Relaxed structures: Fdd2 Y3Ge5(001) on Fm-3m TiN(100)

1 cell of Y3Ge5(001) on 6 of TiN(100), with [100] along [011]; the film is strained by +4.2% and +3.7% in the plane and −2.1% along its normal. The learned potential PET-MAD placed the film on the substrate, for up to three pairs of terminations. DFT then relaxed up to 6 Å on each side of the interface, with the rest of the substrate held and the rest of the film rigid, and the same atoms of each slab alone.

The interface (20 Ge, 36 N, 36 Ti and 12 Y atoms), relaxed in r2SCAN+rVV10:
104
Lattice="-5.9858 0 0 -2.9929 -8.9787 0 0 0 38.4" pbc="T T F"
N -5.984 -5.986 6.804
N -2.991 -5.986 6.804
N -5.984 -2.993 6.804
N -2.991 -2.993 6.804
N -5.984 0 6.804
N -2.991 0 6.804
Ti -7.482 -7.485 6.987
Ti -4.489 -7.485 6.987
Ti -7.482 -4.492 6.987
Ti -4.489 -4.492 6.987
Ti -4.489 -1.499 6.987
Ti -1.496 -1.499 6.987
N -7.482 -7.484 8.968
N -4.49 -7.484 8.968
Ti -5.988 -5.988 8.988
Ti -2.995 -5.988 8.988
N -4.49 -4.491 8.968
N -1.497 -4.491 8.968
Ti -5.988 -2.995 8.988
Ti -2.995 -2.995 8.988
N -4.49 -1.498 8.968
N -1.497 -1.498 8.968
Ti -2.995 -0.002 8.988
Ti -0.002 -0.002 8.988
Ti -7.485 -7.482 11.068
Ti -4.492 -7.482 11.068
N -5.986 -5.987 11.098
N -2.993 -5.987 11.098
Ti -4.492 -4.49 11.068
Ti -1.499 -4.49 11.068
N -5.986 -2.994 11.098
N -2.993 -2.994 11.098
Ti -4.492 -1.497 11.068
Ti -1.499 -1.497 11.068
N -2.993 -0.001 11.098
N -0.001 -0.001 11.098
N -7.486 -7.48 13.188
N -4.495 -7.476 13.167
Ti -5.991 -5.982 13.192
Ti -2.998 -5.982 13.194
N -4.494 -4.484 13.188
N -1.502 -4.487 13.162
Ti -5.988 -2.984 13.204
Ti -2.997 -2.984 13.202
N -4.494 -1.493 13.183
N -1.501 -1.492 13.191
Ti -3 0 13.207
Ti -0.006 0.001 13.209
Ti -4.497 -7.479 15.239
Ti -1.506 -4.471 15.23
N -5.999 -8.972 15.347
N -2.998 -8.972 15.34
Ti -7.488 -7.458 15.328
N -5.992 -5.976 15.33
N -3.003 -5.976 15.326
Ti -4.501 -4.487 15.328
N -5.991 -2.981 15.342
N -3.01 -2.979 15.346
Ti -4.499 -1.49 15.261
Ti -1.51 -1.49 15.333
N -4.489 -7.473 17.236
N -1.512 -4.481 17.213
Ti -5.997 -8.952 17.427
Ti -3.008 -8.961 17.399
Ti -3.004 -5.963 17.432
Ti -6.008 -2.995 17.427
Ti -2.998 -2.989 17.434
N -4.505 -1.481 17.368
N -7.503 -7.474 17.535
Ti -5.998 -5.97 17.455
N -4.5 -4.469 17.53
N -1.507 -1.479 17.543
Ge -4.538 -7.439 19.338
Ge -1.5 -4.481 19.34
Ge -4.496 -1.482 19.459
Y -7.503 -7.375 20.123
Y -4.521 -4.513 20.131
Y -1.526 -1.477 20.126
Ge -4.898 -7.157 21.823
Ge -1.488 -4.359 21.805
Ge -3.016 -8.89 22.392
Ge -3.382 -2.654 22.378
Ge -6.176 -5.763 23.538
Y -6.144 -8.9 23.818
Y -3.173 -5.788 23.771
Y -6.186 -2.659 23.829
Ge -3.192 -8.699 24.898
Ge -3.142 -2.862 24.905
Ge -7.301 -6.955 25.807
Ge -5.016 -4.615 25.803
Ge -1.667 -1.29 26.305
Y -4.663 -1.291 27.103
Y -4.638 -7.263 27.178
Y -1.69 -4.304 27.181
Ge -7.777 -7.33 28.272
Ge -4.536 -4.24 28.271
Ge -6.306 -2.657 29.247
Ge -6.003 -8.903 29.254
Ge -3.163 -5.778 29.854
Y -6.157 -5.781 30.448
Y -3.114 -8.915 30.628
Y -3.228 -2.64 30.63
Ge -6.166 -8.632 31.673
Ge -6.171 -2.921 31.666

The strained slab of Fdd2 Y3Ge5(001) alone (20 Ge and 12 Y atoms), relaxed in r2SCAN+rVV10:
32
Lattice="-5.9858 0 0 -2.9929 -8.9787 0 0 0 25.6" pbc="T T F"
Ge -4.756 -7.293 6.498
Ge -1.764 -4.032 6.499
Y -7.748 -6.985 7.668
Y -4.749 -4.337 7.667
Y -1.76 -1.173 7.73
Ge -4.751 -1.172 8.245
Ge -4.793 -7.113 8.898
Ge -1.71 -4.203 8.9
Ge -3.113 -8.711 9.892
Ge -3.404 -2.618 9.896
Ge -6.25 -5.665 10.344
Y -3.256 -5.662 11.142
Y -6.231 -8.742 11.182
Y -6.27 -2.583 11.183
Ge -3.283 -8.579 12.318
Ge -3.233 -2.742 12.325
Ge -7.392 -6.835 13.227
Ge -5.107 -4.495 13.223
Ge -1.758 -1.17 13.724
Y -4.755 -1.171 14.522
Y -4.729 -7.142 14.598
Y -1.782 -4.184 14.601
Ge -7.869 -7.21 15.691
Ge -4.627 -4.12 15.691
Ge -6.094 -8.783 16.673
Ge -6.397 -2.537 16.666
Ge -3.255 -5.658 17.273
Y -6.249 -5.661 17.868
Y -3.206 -8.795 18.048
Y -3.319 -2.52 18.05
Ge -6.257 -8.512 19.092
Ge -6.262 -2.801 19.085
